Relaxed crystal structures

Y2Ir2O7 (Fd-3m), no spin, relaxed in r2SCAN:
{"group": "Fd-3m", "origin": 2, "cell": {"a": 10.157}, "sites": [["Y", "16c", 0, 0, 0], ["Ir", "16d", 0.5, 0.5, 0.5], ["O", "8a", 0.125, 0.125, 0.125], ["O", "48f", 0.4135, 0.125, 0.125]]}

Nd5Ru2O12 (C2/m), relaxed in r2SCAN:
{"group": "C2/m", "cell": {"a": 12.748, "b": 5.959, "c": 7.623, "beta": 107.44}, "sites": [["Nd", "2a", 0, 0, 0], ["Nd", "4i", 0.306, 0, 0.1428], ["Nd", "4i", 0.309, 0, 0.6672], ["Ru", "4h", 0, 0.2353, 0.5], ["O", "4i", 0.0008, 0, 0.6845], ["O", "4i", 0.5001, 0, 0.6697], ["O", "8j", 0.1545, 0.2507, 0.0772], ["O", "8j", 0.1588, 0.255, 0.5784]]}
